Relaxed structures: amorphous SiO2/HfO2 with an oxide layer of 50% B and 50% Eu

Each slab has the added oxide between SiO2 below and HfO2 above. Learned potentials melted, quenched and relaxed it. DFT then relaxed only its middle, for up to 12 steps.

A slab (B4Eu4Hf24O108Si24), relaxed in r2SCAN:
164
Lattice="10.5 0 0 0 10.5 0 0 0 29" pbc="T T F"
O 5.556 5.339 5.422
O 2.915 6.08 5.449
O 4.749 7.971 5.543
O 3.831 10.454 5.461
O 6.627 9.704 5.565
O 1.243 9.675 5.696
Si 4.431 6.442 5.927
O 7.293 3.114 5.974
O 9.223 9.119 5.964
Si 5.069 9.499 6.001
O 1.045 4.351 6.083
O 0.517 7.113 6.081
Si 2.395 0.167 6.259
O 1.891 1.73 6.314
Si 1.555 5.878 6.338
O 9.864 2.401 6.385
Si 6.113 4.17 6.42
Si 0.204 8.68 6.473
Si 7.862 9.688 6.642
Si 0.844 2.901 6.819
O 4.822 3.277 6.893
Si 8.362 2.306 6.951
O 8.015 0.734 7.131
O 4.457 6.346 7.541
O 5.171 9.845 7.6
O 2.683 10.059 7.746
O 6.718 4.893 7.759
O 1.917 5.953 7.919
O 7.599 8.615 7.857
O 0.293 8.938 8.08
O 8.348 3.036 8.422
O 0.941 3.118 8.432
Si 4.509 2.993 8.472
Si 3.371 5.82 8.604
Si 4.021 10.445 8.582
O 3.85 1.557 8.671
Si 7.117 3.914 9.003
O 3.652 4.265 9.022
O 9.764 6.635 9.295
O 5.857 3.009 9.403
Si 10.176 8.226 9.441
Si 7.293 8.961 9.423
O 3.634 6.878 9.791
O 6.844 10.493 9.78
O 6.131 7.929 9.944
O 8.803 8.863 10.033
O 4.058 9.561 9.951
Si 0.725 3.201 10.059
O 7.64 4.929 10.133
O 10.075 4.279 10.371
Si 9.138 5.563 10.352
Si 4.573 8.06 10.398
O 0.307 1.702 10.487
O 0.815 8.435 10.566
O 1.89 3.684 11.111
Si 7.057 0.461 11.349
O 8.508 1.135 11.593
B 0.966 9.122 11.74
Si 10.104 1.141 11.85
O 8.986 6.28 11.788
O 5.941 1.441 11.874
O 2.117 6.189 11.965
O 4.346 7.796 12.011
O 7.012 9.474 12.059
O 0.145 10.139 12.104
Si 2.278 4.619 12.405
O 1.975 8.748 12.584
Si 2.887 7.417 12.709
O 3.811 4.301 12.8
Eu 5.637 3.216 13.016
O 10.453 2.107 13.083
Si 8.153 6.179 13.164
B 7.397 8.941 13.236
O 6.97 5.086 13.312
O 7.26 7.55 13.394
O 1.297 4.532 13.761
O 3.201 6.914 14.216
O 9.281 6.116 14.317
O 7.793 9.696 14.276
Eu 5.347 6.49 14.593
O 4.858 0.65 14.687
O 1.462 0.333 14.943
Hf 0.644 2.609 14.867
O 0.7 8.042 15.017
Hf 0.525 5.997 15.091
O 5.507 3.483 15.216
O 2.558 2.664 15.491
O 5.473 8.435 15.504
Hf 6.42 10.245 15.591
Si 1.213 9.397 15.69
Hf 3.322 0.874 15.794
O 9.997 1.581 16.006
O 7.021 1.696 16.014
O 10.438 4.255 15.982
B 6.396 2.904 16.11
O 2.789 9.318 16.24
O 4.848 6.339 16.89
O 0.264 9.563 17.089
O 7.987 9.741 17.109
Eu 4.094 4.104 17.218
O 8.148 6.371 17.205
O 0.151 6.543 17.178
O 6.471 3.671 17.254
Hf 4.194 8.224 17.325
O 4.142 1.848 17.431
O 5.276 9.994 17.371
Hf 9.172 0.961 17.62
Hf 9.354 4.739 17.75
Hf 9.134 8.045 17.686
O 2.43 5.207 17.875
O 8.832 2.855 17.989
B 4.021 1.043 18.537
O 2.474 8.048 18.526
O 2.842 0.368 18.629
Eu 6.43 6.229 18.747
Hf 1.338 6.346 18.898
O 7.581 1 19.043
Hf 1.29 9.726 18.991
Hf 6.561 9.796 18.963
Hf 7.009 3.004 19.107
O 7.771 8.181 19.103
O 10.383 0.668 19.2
O 5.111 8.165 19.191
O 5.191 4.327 19.328
O 7.929 4.706 19.316
O 0.007 4.843 19.311
O 10.434 8.079 19.325
O 5.037 0.999 19.442
O 1.078 2.783 21.029
O 6.328 2.783 21.027
O 1.079 6.284 21.031
O 6.329 6.285 21.029
O 1.082 9.778 21.034
O 6.33 9.781 21.03
O 3.802 2.791 21.223
O 9.051 2.782 21.221
O 3.8 6.294 21.225
O 9.052 6.286 21.225
O 3.802 9.789 21.224
O 9.053 9.783 21.224
Hf 4.917 1.039 21.511
Hf 10.167 1.034 21.512
Hf 4.916 4.542 21.511
Hf 10.167 4.535 21.512
Hf 4.919 8.04 21.513
Hf 10.171 8.035 21.517
Hf 2.331 2.79 22.613
Hf 7.579 2.783 22.612
Hf 2.331 6.29 22.617
Hf 7.582 6.284 22.614
Hf 2.334 9.787 22.618
Hf 7.582 9.783 22.614
O 1.036 1.04 22.987
O 3.477 1.041 23.036
O 6.284 1.038 22.986
O 8.727 1.033 23.036
O 1.035 4.54 22.987
O 3.478 4.541 23.037
O 6.285 4.538 22.985
O 8.726 4.532 23.035
O 1.04 8.034 22.992
O 3.483 8.042 23.044
O 6.29 8.035 22.987
O 8.731 8.035 23.042

A slab (B4Eu4Hf24O108Si24), relaxed in r2SCAN:
164
Lattice="10.5 0 0 0 10.5 0 0 0 29" pbc="T T F"
O 7.792 6.409 5.304
O 9.318 0.576 5.418
O 5.131 6.697 5.412
O 0.735 9.336 5.442
O 4.4 3.028 5.494
O 6.5 4.325 5.457
O 9.634 3.344 5.588
O 7.236 1.981 5.743
O 1.735 3.892 5.679
O 2.828 7.731 5.701
O 10.344 5.91 5.795
Si 6.416 5.857 5.879
Si 8.843 1.992 6.078
Si 5.953 2.95 6.059
O 9.013 8.357 6.058
Si 0.259 4.372 6.199
Si 9.833 9.723 6.154
Si 9.035 6.769 6.26
Si 2.049 9.017 6.299
Si 3.193 3.701 6.407
O 2.794 10.474 6.407
Si 3.943 6.858 6.515
O 3.531 5.275 6.889
O 3.059 2.506 7.53
O 6.294 5.914 7.508
O 9.304 1.963 7.647
O 5.747 2.725 7.648
Si 2.815 0.906 7.759
O 0.318 4.396 7.826
O 8.743 6.346 7.832
O 4.352 7.884 7.751
O 1.593 8.544 7.782
O 9.842 10.011 7.754
Si 10.226 0.905 8.481
O 1.346 0.961 8.45
O 3.918 0.04 8.645
Si 7.461 5.685 8.61
O 7.516 4.09 8.927
Si 4.258 8.953 8.972
Si 6.333 3.009 9.132
Si 0.982 4.842 9.284
O 1.244 6.457 9.25
Si 1.458 8.042 9.306
O 2.387 4.091 9.619
O 5.729 8.819 9.639
O 7.09 1.78 9.886
O 5.04 3.533 9.911
O 6.664 6.278 9.887
O 9.853 1.367 9.974
O 2.961 8.456 9.961
O 0.228 8.771 10.113
Si 3.75 4.279 10.539
O 0.013 4.586 10.597
Si 6.607 7.744 10.551
Si 8.403 1.275 10.709
O 8.244 7.81 10.654
O 3.917 5.844 10.777
O 8.323 10.165 10.796
Si 9.338 8.928 10.981
O 5.813 7.962 11.95
O 3.626 3.538 11.99
O 8.509 1.854 12.187
Si 0.156 4.995 12.182
O 0.514 6.602 12.166
Eu 3.661 7.3 12.287
O 9.755 8.878 12.558
O 1.401 4.323 12.939
O 9.398 4.621 13.109
O 1.869 8.611 13.124
Si 0.414 7.889 13.163
O 7.498 6.38 13.253
Si 2.953 4.107 13.352
O 3.597 5.563 13.816
O 7.072 3.669 13.892
Si 7.992 5.011 13.86
Hf 7.792 1.814 13.992
Eu 6.759 8.333 13.975
O 6.92 0.109 14.179
O 4.495 8.123 14.443
O 3.065 2.993 14.468
O 10.457 7.412 14.633
Eu 3.006 9.776 14.782
O 9.213 2.036 15.348
O 8.219 5.269 15.555
O 3.594 1.093 15.735
B 3.092 2.351 15.702
O 6.399 6.872 15.708
Hf 4.269 6.331 15.754
B 7.209 5.942 16.25
O 2.082 8.649 16.255
O 5.056 4.678 16.357
O 2.416 5.889 16.398
Hf 0.865 7.189 16.356
B 9.631 1.395 16.485
O 9.4 0.072 16.691
O 2.53 2.974 16.776
O 10.217 2.184 17.488
O 0.244 5.526 17.608
O 7.178 5.624 17.618
O 4.383 7.429 17.619
O 7.128 2.897 17.772
Eu 8.98 4.157 17.762
O 10.267 8.086 17.821
O 7.227 8.214 17.908
Hf 1.965 4.362 18.015
Hf 5.621 4.243 18.239
Hf 5.33 9.21 18.206
Hf 8.74 9.517 18.242
O 6.728 0.133 18.418
O 3.614 10.005 18.616
O 3.74 4.777 18.674
O 1.378 0.127 19.145
B 2.394 9.726 19.162
Hf 7.279 1.796 19.45
Hf 0.049 6.862 19.439
O 9.009 0.489 19.519
Hf 0.217 1.65 19.471
O 8.931 5.722 19.517
O 1.863 6.031 19.469
Hf 3.782 6.68 19.482
Hf 7.294 6.882 19.451
O 1.47 3.216 19.597
O 5.675 5.739 19.674
O 8.964 2.998 19.829
O 2.193 8.481 19.791
O 5.657 2.962 19.863
O 5.452 8.285 19.907
O 8.931 8.277 19.94
O 0.219 1.87 21.544
O 3.717 1.871 21.544
O 7.218 1.872 21.545
O 0.219 7.122 21.536
O 3.72 7.123 21.536
O 7.221 7.123 21.537
O 0.22 4.397 21.734
O 3.716 4.397 21.731
O 7.218 4.399 21.733
O 0.219 9.649 21.733
O 3.724 9.65 21.733
O 7.222 9.652 21.73
Hf 1.967 3.28 22.026
Hf 5.467 3.283 22.023
Hf 8.968 3.283 22.025
Hf 1.971 8.534 22.016
Hf 5.472 8.534 22.017
Hf 8.97 8.534 22.019
Hf 0.22 0.617 23.127
Hf 3.722 0.618 23.127
Hf 7.221 0.618 23.127
Hf 0.22 5.87 23.121
Hf 3.718 5.87 23.119
Hf 7.219 5.871 23.121
O 1.967 1.911 23.502
O 5.465 1.915 23.5
O 8.971 1.913 23.5
O 5.467 4.725 23.545
O 8.968 4.723 23.548
O 1.968 7.163 23.489
O 5.47 7.166 23.491
O 8.972 7.164 23.493
O 1.972 9.968 23.546
O 5.474 9.971 23.548
O 1.97 4.721 23.551
O 8.968 9.969 23.551

A slab (B4Eu4Hf24O108Si24), relaxed in r2SCAN:
164
Lattice="10.5 0 0 0 10.5 0 0 0 29" pbc="T T F"
O 3.676 7.601 5.233
O 5.307 5.463 5.448
O 3.082 10.198 5.367
O 2.122 2.226 5.529
O 2.661 4.949 5.523
O 0.123 4.007 5.724
O 5.762 9.239 5.739
Si 3.829 6.07 5.83
Si 4.127 9.036 5.912
O 0.396 0.261 5.957
O 7.866 4.524 5.982
O 7.292 7.121 5.973
O 8.358 9.813 6.036
Si 1.979 0.696 6.105
O 8.884 2.026 6.082
Si 1.704 3.715 6.086
Si 6.698 5.622 6.329
Si 9.169 3.607 6.407
Si 7.172 8.71 6.405
Si 9.377 0.523 6.535
O 3.804 6.419 7.413
O 4.008 9.13 7.528
O 2.336 0.606 7.7
O 1.901 3.538 7.689
O 6.119 5.39 7.881
O 9.402 3.874 7.992
O 7.287 8.563 8.039
O 9.405 0.626 8.162
O 8.967 6.445 8.276
Si 3.455 10.267 8.524
Si 4.685 5.792 8.604
Si 9.754 5.168 8.897
O 0.86 5.498 8.949
O 4.608 0.813 9.047
Si 2.039 4.339 9.044
Si 8.414 7.812 8.95
O 3.597 4.75 9.272
O 9.379 8.989 9.481
Si 8.919 0.073 9.582
O 7.326 0.425 9.718
O 5.095 6.779 9.833
O 2.889 9.411 9.812
O 1.534 3.239 10.1
Si 5.813 0.838 10.194
O 9.062 4.757 10.275
O 7.598 7.403 10.3
O 9.767 0.715 10.807
O 5.846 2.264 10.955
Si 6.258 6.857 10.994
O 2.303 7.08 11.204
Si 2.416 8.734 11.198
O 5.369 10.195 11.234
O 1.047 9.463 11.63
Si 1.3 3.159 11.681
Si 8.991 4.38 11.83
O 6.449 5.552 11.846
Si 0.367 0.401 11.968
O 1.513 1.589 12.055
O 10.333 3.525 12.194
O 2.261 4.391 12.207
O 5.774 7.864 12.249
O 7.831 3.395 12.31
Si 2.226 5.99 12.436
Si 6.348 2.738 12.463
O 3.428 9.004 12.484
Si 5.052 9.294 12.498
O 9.222 5.814 12.559
O 6.592 1.35 13.302
O 5.337 3.645 13.302
O 0.918 6.459 13.302
O 10.147 0.328 13.398
B 10.095 6.058 13.585
O 3.352 6.293 13.576
Eu 5.666 5.671 13.924
O 5.482 9.889 13.933
B 6.045 0.614 14.305
O 0.541 8.672 14.638
O 9.733 5.823 14.835
Hf 2.381 7.852 14.792
Si 10.287 10.061 14.83
O 2.897 9.723 15.209
O 8.836 10.104 15.528
O 6.098 0.985 15.625
O 8.604 2.676 15.695
B 2.299 0.273 15.764
O 0.865 0.478 15.792
O 0.925 3.544 15.801
O 4.229 7.147 15.777
O 7.187 5.333 15.917
O 5.009 4.272 15.968
Hf 9.609 4.325 16.117
Eu 2.808 4.785 16.053
O 1.595 6.699 16.157
O 2.89 1.264 16.466
B 6.282 4.47 16.489
Hf 8.024 1.08 16.585
Hf 0.979 2.021 17.457
Eu 4.825 2.046 17.49
O 6.602 3.652 17.575
O 9.872 5.831 17.59
Hf 4.531 7.469 17.698
O 6.163 8.733 17.67
O 2.662 3.29 17.827
Eu 8.005 7.268 17.834
O 9.576 0.812 17.911
O 10.027 3.339 17.897
O 10.031 8.477 17.877
O 2.735 8.553 17.86
O 3.146 5.925 18.107
Hf 1.085 7.192 18.073
O 6.8 0.943 18.216
O 5.888 6.153 18.349
O 1.361 0.574 18.9
O 4.401 0.533 19.079
Hf 10.004 9.893 19.249
Hf 6.193 9.904 19.292
Hf 2.704 4.476 19.448
Hf 6.559 4.588 19.435
Hf 9.826 4.632 19.413
Hf 2.852 9.827 19.41
O 1.054 5.84 19.543
O 8.173 5.896 19.526
O 8.099 9.027 19.676
O 4.647 3.674 19.775
O 4.581 8.554 19.825
O 1.083 3.339 19.932
O 8.14 3.402 19.931
O 1.107 8.637 19.878
O 2.862 4.595 21.506
O 6.365 4.598 21.507
O 9.854 4.596 21.509
O 2.86 9.843 21.501
O 6.361 9.846 21.496
O 9.851 9.845 21.498
O 2.865 2.066 21.694
O 6.362 2.069 21.7
O 9.86 2.069 21.697
O 2.864 7.316 21.697
O 6.366 7.315 21.7
O 9.863 7.315 21.697
Hf 1.113 3.183 21.986
Hf 4.614 3.182 21.988
Hf 8.111 3.186 21.991
Hf 1.112 8.431 21.983
Hf 4.615 8.43 21.981
Hf 8.113 8.432 21.981
Hf 2.863 0.593 23.084
Hf 6.361 0.592 23.084
Hf 9.859 0.595 23.083
Hf 2.864 5.845 23.089
Hf 6.365 5.845 23.094
Hf 9.862 5.846 23.093
O 1.114 1.739 23.506
O 4.61 1.738 23.513
O 8.111 1.741 23.514
O 1.114 4.548 23.461
O 4.613 4.548 23.463
O 8.11 4.549 23.471
O 1.113 6.991 23.512
O 4.614 6.99 23.511
O 8.116 6.993 23.516
O 1.105 9.798 23.454
O 4.615 9.796 23.454
O 8.108 9.799 23.455

A slab (B4Eu4Hf24O108Si24), relaxed in r2SCAN:
164
Lattice="10.5 0 0 0 10.5 0 0 0 29" pbc="T T F"
O 2.317 4.683 5.265
O 10.159 4.002 5.428
O 4.77 3.497 5.459
O 4.715 6.122 5.536
O 7.372 3.883 5.818
Si 3.841 4.795 5.858
O 1.594 2.268 6.039
Si 1.159 3.825 6.054
O 6.919 7.622 6.07
O 6.469 1.469 6.291
Si 6.066 3.047 6.342
O 2.811 0.039 6.412
Si 8.874 3.632 6.379
O 8.157 9.908 6.412
Si 5.41 7.195 6.546
O 4.389 8.449 6.614
O 8.982 2.022 6.673
O 9.612 7.793 6.826
Si 7.846 0.887 6.968
Si 8.081 8.376 6.954
Si 2.26 1.358 7.188
Si 3.17 9.232 7.305
O 3.602 4.779 7.457
O 1.856 8.238 7.471
O 1.033 4.197 7.641
O 8.996 4.578 7.702
O 5.712 3.369 7.914
Si 0.318 7.854 7.947
O 3.384 2.216 8
O 5.585 6.609 8.061
O 1.217 0.791 8.291
Si 4.162 3.597 8.399
O 7.567 8.204 8.513
O 7.768 0.681 8.554
Si 10.361 4.846 8.555
O 0.245 6.421 8.721
O 3.718 9.927 8.681
O 10.392 9.069 8.923
Si 6.309 7.534 9.258
Si 0.582 10.404 9.519
O 5.611 1.026 9.786
Si 7.206 1.27 9.937
O 3.863 3.783 9.94
Si 4.703 10.177 9.941
O 10.201 4.076 9.973
O 5.498 8.749 9.99
O 7.833 2.744 10.226
O 9.842 0.611 10.298
O 6.903 6.594 10.407
O 1.593 9.974 10.731
Si 9.045 3.521 10.981
B 8.941 10.279 10.999
O 7.673 0.29 11.145
O 3.93 0.08 11.32
Si 4.274 4.595 11.252
O 3.704 6.074 11.299
O 5.869 4.444 11.4
O 9.265 9.106 11.538
Si 6.986 5.564 11.623
O 8.422 4.842 11.701
Si 2.447 0.142 11.947
O 9.705 2.627 12.162
O 1.616 1.516 12.33
O 3.619 3.862 12.591
O 6.713 6.345 13.015
Si 0.2 1.772 13.091
Eu 2.541 6.082 13.163
O 1.26 7.902 13.196
O 2.653 9.991 13.438
Eu 9.714 8.678 13.52
O 10.133 0.39 13.775
O 0.803 5.06 13.902
O 5.845 3.554 14.106
Si 4.272 3.69 14.096
B 6.912 6.893 14.211
Si 2.145 8.736 14.309
O 0.283 2.59 14.526
O 7.96 7.721 14.542
O 3.52 2.466 14.826
O 3.793 5.094 14.835
O 3.214 7.675 14.868
Si 0.14 4.156 14.994
O 9.081 4.651 15.305
O 6.074 6.789 15.303
O 0.968 9.12 15.384
O 6.53 10.107 15.369
Eu 7.196 3.288 15.738
O 8.564 1.646 15.936
Hf 10.165 0.665 15.985
Hf 4.287 6.446 16.323
Hf 7.099 8.409 16.353
O 9.429 9.241 16.366
B 6.429 0.396 16.456
O 3.437 10.217 16.457
O 1.477 1.522 16.588
O 5.71 1.571 16.642
Hf 3.556 1.658 16.558
O 0.644 4.236 16.591
B 0.25 8.578 16.623
O 0.211 7.156 16.926
O 5.181 8.157 17.238
Hf 9.481 5.379 17.257
O 4.9 5.032 17.475
O 8.029 7.043 17.544
O 7.783 4.3 17.643
O 7.008 10.26 17.607
O 1.098 9.17 17.744
O 2.889 7.058 17.82
Hf 3.473 9.064 17.976
O 10.128 0.952 18.133
O 3.059 2.924 18.118
Hf 1.005 2.6 18.227
O 9.926 3.654 18.818
Hf 1.12 7.179 18.967
O 4.473 10.425 19.021
O 9.905 6.073 19.139
Eu 3.87 4.597 19.321
Hf 6.314 0.076 19.441
Hf 8.109 3.63 19.479
Hf 8.325 7.259 19.525
Hf 0.45 10.247 19.476
O 9.868 8.576 19.642
O 1.954 5.498 19.845
O 1.445 1.557 19.884
O 7.068 1.918 19.872
O 2.03 8.864 19.886
O 7.305 5.399 19.997
O 7.04 8.812 19.957
O 3.3 0.087 21.58
O 8.551 0.08 21.588
O 3.298 3.588 21.584
O 8.549 3.585 21.588
O 3.294 7.096 21.582
O 8.546 7.085 21.587
O 0.774 0.087 21.775
O 6.026 0.086 21.781
O 0.773 3.588 21.776
O 6.025 3.587 21.782
O 0.769 7.089 21.776
O 6.021 7.087 21.779
Hf 1.891 1.838 22.065
Hf 7.141 1.836 22.074
Hf 1.887 5.34 22.067
Hf 7.138 5.338 22.072
Hf 1.89 8.838 22.064
Hf 7.139 8.836 22.072
Hf 4.553 0.085 23.166
Hf 9.808 0.084 23.168
Hf 4.553 3.586 23.169
Hf 9.805 3.585 23.169
Hf 4.55 7.088 23.167
Hf 9.803 7.087 23.168
O 3.262 1.839 23.537
O 8.514 1.838 23.543
O 3.258 5.342 23.538
O 8.512 5.338 23.542
O 3.261 8.843 23.538
O 8.512 8.836 23.544
O 0.454 1.835 23.589
O 5.702 1.836 23.594
O 0.452 5.337 23.591
O 5.699 5.337 23.595
O 0.454 8.837 23.591
O 5.701 8.835 23.594

A slab (B4Eu4Hf24O108Si24), relaxed in r2SCAN:
164
Lattice="10.5 0 0 0 10.5 0 0 0 29" pbc="T T F"
O 1.498 8.148 5.205
O 4.139 8.991 5.334
O 9.318 9.075 5.306
O 3.448 6.298 5.624
O 6.758 9.815 5.574
Si 2.994 7.885 5.808
Si 0.307 8.926 5.996
O 0.81 10.486 6.099
Si 8.231 9.89 6.233
Si 5.265 9.789 6.26
O 5.073 0.924 6.435
O 8.931 0.849 6.624
O 4.364 3.748 6.665
O 0.397 2.699 6.877
Si 3.603 5.219 6.885
Si 0.012 1.104 6.987
Si 4.455 2.186 7.272
O 2.082 4.79 7.316
O 2.825 8.132 7.415
O 10.45 8.149 7.414
O 2.952 1.601 7.47
O 5.263 8.869 7.638
O 8.076 9.159 7.666
Si 1.056 3.74 7.985
O 4.382 6.175 7.993
O 8.307 6.559 8.085
Si 9.045 8.014 8.243
Si 4.171 7.804 8.274
O 0.596 0.721 8.485
O 5.297 2.321 8.671
Si 2.056 1.378 8.803
O 6.665 4.502 8.786
O 10.365 4.466 8.792
O 1.795 2.915 9.222
Si 7.429 5.869 9.271
Si 5.952 3.385 9.712
O 3.562 8.171 9.716
O 3.001 0.379 9.751
O 6.415 7.026 9.834
O 9.269 8.297 9.839
Si 9.978 4.716 10.329
O 8.499 5.401 10.403
Si 3.764 9.61 10.456
O 7.073 2.638 10.642
O 5.383 9.485 10.592
O 4.903 4.101 10.752
O 0.569 5.652 11.083
Si 5.872 7.949 11.078
O 0.837 9.193 11.144
O 9.923 3.339 11.197
Si 9.826 8.65 11.311
O 4.823 7.153 11.945
O 7.136 8.353 12.007
O 3.191 9.49 11.991
O 9.116 9.887 12.145
O 1.53 1.018 12.178
Si 7.029 2.205 12.205
O 2.944 3.234 12.186
O 6.875 0.616 12.324
Si 4.466 3.767 12.299
Si 1.651 9.936 12.317
O 9.796 7.453 12.387
Si 0.259 6.162 12.623
Si 7.592 9.733 12.657
O 5.654 2.786 12.809
Si 9.777 3.444 12.814
Si 2.045 2.244 13.122
O 8.345 2.661 13.119
O 9.742 5.01 13.264
O 4.465 4.883 13.496
O 1.567 6.473 13.46
O 0.597 2.878 13.567
Eu 3.575 7.429 13.648
O 1.344 9.39 13.812
O 3.005 1.784 14.302
O 4.941 9.305 14.32
O 7.375 9.592 14.297
B 4.881 5.142 14.818
B 6.125 9.373 14.944
O 5.968 1.762 15.265
O 4.643 6.349 15.284
Eu 4.055 0.517 15.674
O 0.981 1.05 15.713
O 5.504 4.171 15.667
Hf 0.82 9.629 15.707
B 6.161 2.962 15.844
Eu 7.993 0.819 15.945
O 9.637 2.396 16.307
O 2.635 9.3 16.341
O 6.17 9.645 16.293
O 9.443 9.562 16.303
B 0.434 2.018 16.492
O 7.059 2.976 16.923
O 1.122 2.616 17.565
Eu 9.432 4.137 17.83
O 4.174 2.845 17.948
O 0.718 8.072 17.925
O 4.237 0.169 18.033
O 0.887 5.251 17.995
O 7.546 5.344 18.033
O 0.751 0.011 18.117
O 7.787 0.239 18.086
O 4.138 5.347 18.09
O 7.735 8.152 18.132
Hf 5.837 4.192 18.214
O 4.295 8.149 18.164
Hf 2.525 4.054 18.4
Hf 2.525 9.188 18.4
Hf 6.003 9.222 18.376
Hf 9.487 9.214 18.375
O 9.452 2.466 19.323
Hf 0.746 1.376 19.546
Hf 4.253 1.474 19.523
O 6.145 2.591 19.506
Hf 0.706 6.604 19.524
Hf 4.251 6.699 19.605
Hf 7.751 6.652 19.575
Hf 7.767 1.409 19.674
O 2.423 2.555 19.777
O 2.44 7.724 19.805
O 9.526 7.76 19.807
O 6.015 7.772 19.871
O 2.526 0.036 20.004
O 5.987 0.046 20.005
O 9.494 0.013 20.05
O 5.914 5.24 20.008
O 9.484 5.273 19.97
O 2.477 5.223 20.052
O 4.225 1.149 21.67
O 0.74 1.156 21.676
O 7.745 1.151 21.675
O 0.742 6.406 21.671
O 4.241 6.402 21.674
O 7.723 6.404 21.675
O 0.735 3.883 21.873
O 4.234 3.873 21.857
O 7.73 3.878 21.863
O 0.74 9.129 21.863
O 4.238 9.125 21.865
O 7.742 9.129 21.873
Hf 2.488 4.996 22.154
Hf 5.98 4.998 22.158
Hf 9.482 4.993 22.156
Hf 2.489 10.246 22.156
Hf 5.988 10.24 22.154
Hf 9.492 10.247 22.162
Hf 0.736 2.41 23.259
Hf 4.232 2.409 23.251
Hf 7.733 2.412 23.254
Hf 0.74 7.662 23.253
Hf 4.237 7.658 23.258
Hf 7.736 7.658 23.259
O 2.484 1.118 23.631
O 5.982 1.118 23.618
O 9.49 1.119 23.633
O 2.489 6.368 23.625
O 5.982 6.366 23.636
O 9.485 6.368 23.622
O 2.489 3.56 23.682
O 5.98 3.558 23.682
O 9.478 3.559 23.681
O 2.487 8.81 23.683
O 5.987 8.808 23.685
O 9.492 8.808 23.685

A slab (B4Eu4Hf24O108Si24), relaxed in r2SCAN:
164
Lattice="10.5 0 0 0 10.5 0 0 0 29" pbc="T T F"
O 9.98 6.447 5.252
O 8.835 9.25 5.272
O 1.002 4.284 5.598
O 8.344 1.584 5.679
Si 9.176 7.733 5.89
O 3.7 4.014 6.015
O 8.813 4.104 5.993
O 5.351 8.254 6.046
O 4.013 0.08 6.053
O 2.123 1.965 6.118
Si 10.143 5.045 6.092
O 7.734 7.048 6.082
Si 8.335 0.041 6.201
O 6.27 3.27 6.264
Si 2.203 3.553 6.423
Si 7.845 2.907 6.514
O 1.362 9.98 6.477
O 6.756 10.362 6.541
O 5.545 5.747 6.633
Si 2.582 0.539 6.706
Si 5.262 9.753 6.669
Si 5.084 4.227 6.832
Si 6.294 7.138 6.763
O 10.095 8.07 7.187
O 9.394 0.018 7.456
Si 0.196 9.522 7.542
O 10.331 5.324 7.694
O 1.98 3.914 8.012
O 7.871 2.614 8.129
O 2.798 0.661 8.305
O 6.611 7.559 8.31
O 4.989 9.603 8.256
O 4.756 4.007 8.401
Si 0.583 4.335 8.741
O 10.26 2.956 8.914
O 0.914 9.46 8.991
O 2.767 7.937 9.166
Si 6.157 8.903 9.193
Si 2.516 9.655 9.229
Si 8.739 2.889 9.453
O 7.03 10.284 9.475
O 1.095 5.494 9.8
Si 4.831 4.587 9.9
O 8.593 4.407 10.013
O 6.203 5.41 10.031
Si 2.33 6.575 10.013
O 3.636 5.636 10.111
O 8.509 1.687 10.523
O 3.124 10.044 10.647
O 5.944 8.386 10.72
Si 7.607 5.408 10.836
Si 7.407 0.532 10.885
O 4.755 3.412 11.024
O 8.12 6.977 10.977
O 2 7.066 11.55
Si 7.275 8.21 11.712
O 6.282 1.359 11.767
O 7.963 9.741 11.761
Si 5.027 2.35 12.223
Si 3.073 10.409 12.223
O 7.373 4.719 12.252
O 3.768 1.356 12.411
O 1.594 10.341 12.775
Si 2.56 6.341 12.858
O 4.244 6.549 12.892
O 2.01 4.858 13.101
O 4.033 9.344 13.064
O 6.928 7.761 13.197
O 5.091 3.178 13.678
Eu 6.386 5.707 13.818
Si 4.002 7.952 13.822
O 2.46 7.39 14.155
Eu 0.321 0.565 14.308
O 1.411 2.449 14.287
Si 1.57 4.005 14.44
O 8.943 3.112 14.556
B 9.335 4.417 14.725
O 8.482 5.466 14.786
O 0.191 4.758 14.972
O 4.967 7.753 15.075
O 0.086 8.778 15.11
O 2.742 4.341 15.539
Hf 4.609 3.33 15.699
O 5.941 4.759 15.839
B 5.884 8.342 15.949
O 5.965 1.842 16.036
Hf 7.948 2.139 15.992
B 1.094 8.95 16.005
O 1.718 10.221 16.041
O 9.259 0.667 16.106
Eu 9.308 7.117 16.074
O 5.797 9.651 16.24
O 6.802 7.477 16.504
O 1.361 7.99 16.971
O 8.064 3.519 17.305
O 3.875 1.957 17.375
Eu 2.402 5.872 17.369
O 4.275 4.448 17.548
O 4.353 7.004 17.636
O 9.169 8.714 17.626
Hf 5.571 0.47 17.703
O 0.573 1.939 17.684
Hf 5.995 5.716 17.694
Hf 2.232 0.72 17.787
O 10.491 6.102 17.88
O 7.57 1.088 17.976
O 8.063 6.133 18.07
Hf 9.525 0.288 18.161
O 3.763 9.981 18.307
B 9.32 5.737 18.716
O 0.915 10.019 18.687
O 6.125 9.397 18.93
O 2.205 4.306 19.031
Hf 0.456 8.113 19.025
Hf 7.584 2.909 19.129
Hf 4.08 3.2 19.131
Hf 7.747 8.208 19.134
Hf 0.563 3.197 19.244
O 6.059 4.251 19.17
Hf 4.319 8.245 19.167
O 9.404 4.418 19.295
O 5.664 1.773 19.5
O 2.348 7.336 19.495
O 2.41 1.807 19.614
O 9.393 1.816 19.645
O 5.947 6.978 19.619
O 9.401 6.876 19.744
O 9.141 9.546 19.768
O 0.604 2.925 21.268
O 4.103 2.924 21.271
O 7.607 2.928 21.273
O 0.609 8.175 21.28
O 4.118 8.178 21.279
O 7.613 8.179 21.284
O 0.609 0.401 21.462
O 4.109 0.402 21.469
O 7.609 0.405 21.475
O 0.609 5.654 21.466
O 4.109 5.654 21.466
O 7.609 5.655 21.473
Hf 2.358 1.519 21.753
Hf 5.858 1.52 21.759
Hf 9.36 1.52 21.756
Hf 2.36 6.77 21.761
Hf 5.861 6.771 21.765
Hf 9.361 6.774 21.766
Hf 0.607 4.184 22.851
Hf 4.105 4.184 22.852
Hf 7.607 4.185 22.857
Hf 0.611 9.438 22.858
Hf 4.11 9.436 22.86
Hf 7.611 9.437 22.864
O 2.356 2.895 23.221
O 5.856 2.894 23.227
O 9.358 2.896 23.225
O 2.362 8.146 23.23
O 5.861 8.148 23.235
O 9.361 8.147 23.238
O 2.357 0.088 23.284
O 5.857 0.087 23.289
O 9.364 0.088 23.286
O 2.358 5.334 23.282
O 5.855 5.334 23.288
O 9.36 5.335 23.286
